Relaxed structures: Al0.0625Ga0.9375Sb/Al0.4375Ga0.5625Sb on GaSb(001)

Each layer is strained to the substrate's lattice, and an alloy is one quasirandom cell.

A superlattice of the two layers (Al12Ga36Sb48), relaxed in r2SCAN:
96
Lattice="8.6394 0 0 0 8.6394 0 0 0 36.8294" pbc="T T T"
Al 8.637 -0.001 0.757
Ga 4.322 4.321 0.76
Ga 8.638 4.322 0.753
Ga 4.322 8.638 0.763
Sb 2.167 0 2.296
Sb 2.159 4.321 2.286
Sb 6.481 4.323 2.29
Sb 6.473 8.637 2.3
Ga 2.163 2.163 3.822
Ga 6.477 2.163 3.822
Ga 2.163 6.477 3.823
Ga 6.478 6.477 3.826
Sb 0.001 2.16 5.35
Sb 4.321 2.163 5.354
Sb 0.001 6.48 5.352
Sb 4.32 6.478 5.355
Ga 0.001 0.001 6.882
Ga 4.32 0.001 6.883
Ga 0.001 4.32 6.881
Ga 4.32 4.32 6.882
Sb 2.161 0.001 8.412
Sb 6.481 0 8.412
Sb 2.163 4.32 8.408
Sb 6.478 4.32 8.407
Ga 2.163 2.164 9.938
Ga 6.478 2.164 9.938
Ga 2.163 6.476 9.938
Ga 6.478 6.476 9.938
Sb 0.001 2.169 11.464
Sb 4.32 2.16 11.471
Sb 0.001 6.472 11.464
Sb 4.32 6.48 11.471
Al 0.001 0.001 13.001
Ga 4.32 0.001 13.002
Ga 0.001 4.32 13.001
Ga 4.32 4.32 13
Sb 2.17 0.001 14.537
Sb 6.471 0.001 14.536
Sb 2.163 4.32 14.53
Sb 6.478 4.319 14.528
Ga 2.168 2.162 16.063
Ga 6.473 2.163 16.063
Ga 2.168 6.477 16.061
Ga 6.472 6.478 16.058
Sb 0 2.16 17.585
Sb 4.32 2.162 17.603
Sb 4.323 6.477 17.598
Sb 8.637 6.48 17.579
Ga 4.323 4.323 19.131
Al 8.638 4.323 19.126
Ga 4.323 8.636 19.131
Al 8.637 8.636 19.127
Sb 6.472 0 20.675
Sb 2.17 4.326 20.663
Sb 6.47 4.319 20.671
Sb 2.167 8.632 20.667
Al 2.166 2.162 22.206
Ga 6.47 2.163 22.207
Ga 2.167 6.476 22.202
Ga 6.471 6.476 22.204
Sb 8.629 2.166 23.737
Sb 0 6.472 23.725
Sb 4.319 6.479 23.74
Sb 4.328 2.16 23.752
Ga 4.324 4.324 25.272
Ga 8.634 4.324 25.269
Ga 4.325 8.635 25.273
Al 8.634 8.635 25.274
Sb 2.169 0 26.808
Sb 2.162 4.319 26.8
Sb 6.477 4.327 26.811
Sb 6.469 8.629 26.82
Al 2.166 2.161 28.355
Al 6.473 2.16 28.36
Al 2.164 6.478 28.351
Ga 6.469 6.475 28.355
Sb 0 2.159 29.898
Sb 4.319 2.162 29.917
Sb 4.326 6.477 29.906
Sb 8.628 6.479 29.885
Ga 4.325 4.325 31.446
Al 8.635 4.325 31.44
Ga 4.324 8.634 31.447
Al 8.635 8.634 31.44
Sb 6.472 0 32.992
Sb 2.169 4.33 32.975
Sb 6.471 4.32 32.988
Sb 2.166 8.629 32.979
Al 2.166 2.162 34.515
Ga 6.469 2.163 34.522
Ga 2.168 6.476 34.519
Ga 6.47 6.476 34.521
Sb 8.632 2.167 36.047
Sb 0 6.473 36.041
Sb 4.325 2.16 36.066
Sb 4.319 6.48 36.06
